Relaxed point defects in Cu2Nb2O2Te6Rb3Tl (P21)

Each is one defect in a periodic cell, named by the atoms that it adds and removes. Nearby atoms may have rearranged, and its site needn't be the most stable one. Unless it was free, the lattice is the bulk crystal's, which may come from another functional.

Sb in place of one Te atom (Cu8Nb8O8Rb12SbTe23Tl4, charge -1), loosely relaxed in r2SCAN:
64
Lattice="5.4138 0 8.3391 10.3371 0 -8.3387 0 16.3949 0" pbc="T T T"
Sb 10.336 4.096 -8.306
Cu 11.312 4.101 -5.884
Rb 10.988 9.403 -5.871
Rb 11.07 15.091 -5.856
Nb 7.513 10.225 -4.546
O 9.635 0.644 -4.211
Te 9.269 4.24 -4.171
Te 8.928 12.477 -4.159
O 8.591 8.876 -4.058
Nb 10.71 2.017 -3.772
Te 5.414 10.207 -2.928
Te 13.313 10.204 -2.914
Te 5.4 14.451 -2.937
Te 13.29 14.46 -2.943
Rb 7.114 6.885 -2.461
Cu 6.87 12.325 -2.5
Rb 7.213 1.289 -2.446
Cu 2.053 4.045 -1.612
Cu 10.036 4.025 -1.636
Rb 2.082 9.583 -1.596
Rb 9.984 9.635 -1.601
Tl 2.456 14.939 -1.535
Tl 10.361 14.923 -1.539
Te 3.709 6.103 -1.268
Te 11.582 6.124 -1.304
Te 3.354 1.795 -1.195
Te 11.314 1.775 -1.207
Nb 6.229 14.413 -0.42
Nb 14.11 14.403 -0.422
O 7.15 15.911 -0.058
O 15.042 15.891 -0.051
Te 7.97 4.056 0.003
Te 7.787 12.275 -0.004
Te 15.667 12.267 -0.008
O 0.702 7.701 0.108
O 8.645 7.688 0.082
Nb 1.624 6.176 0.433
Nb 9.563 6.175 0.406
Te 12.357 9.95 1.213
Te 4.425 10.015 1.223
Te 4.152 14.338 1.226
Te 12.03 14.313 1.225
Tl 13.538 6.465 1.32
Tl 5.31 6.665 1.482
Rb 5.761 1.471 1.633
Rb 13.685 1.466 1.622
Cu 13.587 12.218 1.625
Cu 5.715 12.25 1.633
Cu 8.88 4.101 2.493
Rb 8.527 9.369 2.474
Rb 8.62 15.109 2.468
Te 2.409 1.966 2.906
Te 10.34 1.982 2.947
Te 10.472 6.147 2.878
Te 2.5 6.201 2.947
Nb 5.049 10.242 3.791
O 7.179 0.66 4.092
Te 6.818 4.264 4.146
O 6.134 8.884 4.237
Te 6.475 12.483 4.177
Nb 8.243 2.031 4.556
Rb 4.7 6.87 5.844
Cu 4.415 12.331 5.838
Rb 4.728 1.344 5.924

Sb in place of one Te atom (Cu8Nb8O8Rb12SbTe23Tl4, charge +1), loosely relaxed in r2SCAN:
64
Lattice="5.4138 0 8.3391 10.3371 0 -8.3387 0 16.3949 0" pbc="T T T"
Cu 11.555 4.042 -5.993
Rb 10.972 14.996 -5.779
Rb 11 9.268 -5.731
Nb 7.479 10.213 -4.445
O 9.613 0.697 -4.28
Te 9.497 4.316 -4.332
O 8.595 8.877 -4.012
Te 8.856 12.481 -4.042
Nb 10.766 2.005 -3.852
Te 5.429 10.115 -2.785
Te 13.354 10.055 -2.773
Te 13.111 14.282 -2.845
Te 5.203 14.388 -2.829
Rb 7.262 6.808 -2.502
Rb 7.407 1.101 -2.442
Cu 6.782 12.307 -2.422
Cu 10.182 4.059 -1.754
Te 3.69 6.504 -1.506
Rb 9.964 9.728 -1.532
Tl 10.29 14.8 -1.363
Te 11.365 1.765 -1.288
Te 11.706 6.167 -1.342
Tl 2.321 14.705 -1.302
Te 2.855 2.064 -1.086
Nb 14.01 14.333 -0.354
Nb 6.136 14.409 -0.349
Sb 0.54 3.703 -0.132
Te 8.148 4.025 -0.065
O 14.952 15.832 -0.067
O 7.087 15.906 -0.055
O 8.702 7.66 0.072
Te 15.602 12.237 0.095
Te 7.685 12.276 0.073
O 0.631 7.449 0.21
Nb 1.829 6.134 0.382
Nb 9.676 6.183 0.365
Tl 5.517 6.991 1.25
Te 12.296 9.961 1.321
Te 4.24 10.11 1.263
Rb 5.746 1.609 1.431
Tl 13.417 6.781 1.385
Te 11.985 14.308 1.359
Te 4.11 14.425 1.366
Rb 13.638 1.453 1.587
Cu 5.615 12.285 1.697
Cu 13.554 12.217 1.766
Cu 9.128 4.084 2.411
Rb 8.566 9.392 2.543
Rb 8.497 15.131 2.551
Te 2.483 1.834 2.842
Te 2.832 6.097 2.835
Te 10.612 6.177 2.844
Te 10.358 1.931 3.162
Nb 4.991 10.229 3.817
Te 6.988 4.486 3.874
O 6.987 0.889 3.968
O 6.108 8.87 4.169
Te 6.389 12.488 4.237
Nb 8.112 2.174 4.5
Rb 4.658 1.068 5.785
Rb 4.793 6.852 5.818
Cu 4.358 12.249 5.932
Cu 7.642 4.455 6.378
Rb 7.345 9.754 6.776

Sb in place of one Te atom (Cu8Nb8O8Rb12SbTe23Tl4, atomic moments summing to 0.5 μB), loosely relaxed in r2SCAN:
64
Lattice="5.4138 0 8.3391 10.3371 0 -8.3387 0 16.3949 0" pbc="T T T"
Rb 10.99 9.432 -5.871
Rb 11.054 15.075 -5.859
Cu 11.325 4.155 -5.834
Nb 7.518 10.214 -4.529
O 9.604 0.655 -4.212
Te 9.291 4.261 -4.156
Te 8.92 12.484 -4.17
O 8.601 8.876 -4.029
Nb 10.693 2.015 -3.779
Te 5.412 10.214 -2.925
Te 13.328 10.18 -2.916
Te 5.37 14.442 -2.934
Te 13.26 14.425 -2.946
Cu 6.871 12.33 -2.504
Rb 7.231 1.262 -2.421
Rb 7.144 6.916 -2.432
Cu 10.047 4.014 -1.624
Rb 2.062 9.622 -1.608
Rb 10.004 9.671 -1.589
Tl 2.426 14.839 -1.513
Tl 10.345 14.868 -1.533
Te 11.62 6.101 -1.28
Te 3.713 6.185 -1.276
Te 3.215 1.818 -1.181
Te 11.327 1.761 -1.222
Nb 6.208 14.407 -0.421
Nb 14.086 14.376 -0.427
O 7.125 15.91 -0.063
O 15.001 15.876 -0.06
Sb 0.171 3.961 0.043
Te 8.004 4.059 0.04
Te 7.78 12.277 -0.008
Te 15.665 12.256 -0.015
O 0.676 7.624 0.093
O 8.665 7.692 0.087
Nb 1.694 6.184 0.439
Nb 9.588 6.188 0.419
Te 12.391 9.887 1.222
Te 4.423 10.008 1.217
Te 4.134 14.329 1.232
Te 12.007 14.258 1.217
Tl 13.391 6.585 1.419
Tl 5.375 6.73 1.47
Rb 13.637 1.403 1.635
Rb 5.731 1.477 1.582
Cu 5.71 12.246 1.627
Cu 13.588 12.182 1.617
Cu 8.974 4.11 2.511
Rb 8.55 9.414 2.47
Rb 8.607 15.117 2.464
Te 2.378 1.989 2.866
Te 10.497 6.198 2.901
Te 10.361 1.966 2.995
Te 2.529 6.246 2.961
Nb 5.049 10.234 3.778
O 7.119 0.707 4.039
Te 6.862 4.324 4.091
O 6.131 8.872 4.22
Te 6.47 12.476 4.169
Nb 8.205 2.045 4.535
Rb 4.717 6.886 5.844
Cu 4.414 12.318 5.829
Rb 4.714 1.264 5.87
Cu 7.512 4.134 6.644
